Relaxed crystal structures

NiCu3 (Cmmm), relaxed in r2SCAN:
{"group": "Cmmm", "cell": {"a": 2.638, "b": 4.118, "c": 8.248}, "sites": [["Ni", "2a", 0, 0, 0], ["Cu", "2d", 0, 0, 0.5], ["Cu", "4l", 0, 0.5, 0.2471]]}

NiTl3 (P42/mnm), relaxed in r2SCAN:
{"group": "P4_2/mnm", "cell": {"a": 7.153, "c": 7.419}, "sites": [["Ni", "4f", 0.3421, 0.3421, 0], ["Tl", "4c", 0, 0.5, 0], ["Tl", "8j", 0.1532, 0.1532, 0.2592]]}

NiPb3 (Pnma), relaxed in r2SCAN:
{"group": "Pnma", "cell": {"a": 8.635, "b": 4.104, "c": 11.587}, "sites": [["Ni", "4c", 0.0894, 0.25, 0.5164], ["Pb", "4c", 0.2893, 0.25, 0.8945], ["Pb", "4c", 0.3883, 0.25, 0.5966], ["Pb", "4c", 0.4066, 0.25, 0.1787]]}

NiIn3 (Pnma), relaxed in r2SCAN:
{"group": "Pnma", "cell": {"a": 7.142, "b": 8.106, "c": 5.517}, "sites": [["Ni", "4c", 0.864, 0.25, 0.9463], ["In", "4c", 0.007, 0.25, 0.4], ["In", "8d", 0.172, 0.0542, 0.8567]]}

NiPb3 (Pnma), relaxed in r2SCAN:
{"group": "Pnma", "cell": {"a": 6.974, "b": 8.868, "c": 6.321}, "sites": [["Ni", "4c", 0.8775, 0.25, 0.9668], ["Pb", "4c", 0.0253, 0.25, 0.3576], ["Pb", "8d", 0.1805, 0.0659, 0.8432]]}

NiZn3 (P63cm), relaxed in r2SCAN:
{"group": "P6_3cm", "cell": {"a": 7.043, "c": 7.474}, "sites": [["Ni", "6c", 0.3286, 0, 0.75], ["Zn", "2a", 0, 0, 0.3314], ["Zn", "4b", "1/3", "2/3", 0.2043], ["Zn", "6c", 0.3076, 0, 0.0796], ["Zn", "6c", 0.3579, 0, 0.4194]]}

NiIn3 (Cmcm), relaxed in r2SCAN:
{"group": "Cmcm", "cell": {"a": 4.03, "b": 9.602, "c": 8.287}, "sites": [["Ni", "4c", 0, 0.7223, 0.25], ["In", "4c", 0, 0.4392, 0.25], ["In", "8f", 0, 0.1458, 0.0511]]}

NiIn3 (I4/mmm), relaxed in r2SCAN:
{"group": "I4/mmm", "cell": {"a": 4.398, "c": 17.859}, "sites": [["Ni", "4e", 0, 0, 0.08], ["In", "4c", 0, 0.5, 0], ["In", "8g", 0, 0.5, 0.1687]]}

NiSn3 (Cmce), relaxed in r2SCAN:
{"group": "Cmce", "cell": {"a": 17.152, "b": 6.287, "c": 6.319}, "sites": [["Ni", "8d", 0.0802, 0, 0], ["Sn", "8f", 0, 0.1651, 0.3359], ["Sn", "16g", 0.1649, 0.3187, 0.1841]]}

NiIn3 (P4/nmm), relaxed in r2SCAN:
{"group": "P4/nmm", "origin": 1, "cell": {"a": 4.351, "c": 9.13}, "sites": [["Ni", "2c", 0, 0.5, 0.1722], ["In", "2a", 0, 0, 0], ["In", "4f", 0, 0, 0.3385]]}

NiIn3 (P-3m1), relaxed in r2SCAN:
{"group": "P-3m1", "cell": {"a": 4.376, "c": 5.209}, "sites": [["Ni", "1a", 0, 0, 0], ["In", "1b", 0, 0, 0.5], ["In", "2d", "1/3", "2/3", 0.1663]]}

NiIn3 (Cm), relaxed in r2SCAN:
{"group": "Cm", "cell": {"a": 12.878, "b": 4.38, "c": 9.166, "beta": 89.86}, "sites": [["Ni", "2a", 0, 0, 0], ["Ni", "2a", 0.1206, 0, 0.4616], ["Ni", "2a", 0.3222, 0, 0.345], ["In", "2a", 0.0545, 0, 0.7269], ["In", "2a", 0.1628, 0, 0.1697], ["In", "2a", 0.2888, 0, 0.6356], ["In", "2a", 0.3902, 0, 0.0712], ["In", "2a", 0.4998, 0, 0.4995], ["In", "2a", 0.6108, 0, 0.9512], ["In", "2a", 0.7235, 0, 0.4051], ["In", "2a", 0.8279, 0, 0.8474], ["In", "2a", 0.945, 0, 0.2884]]}
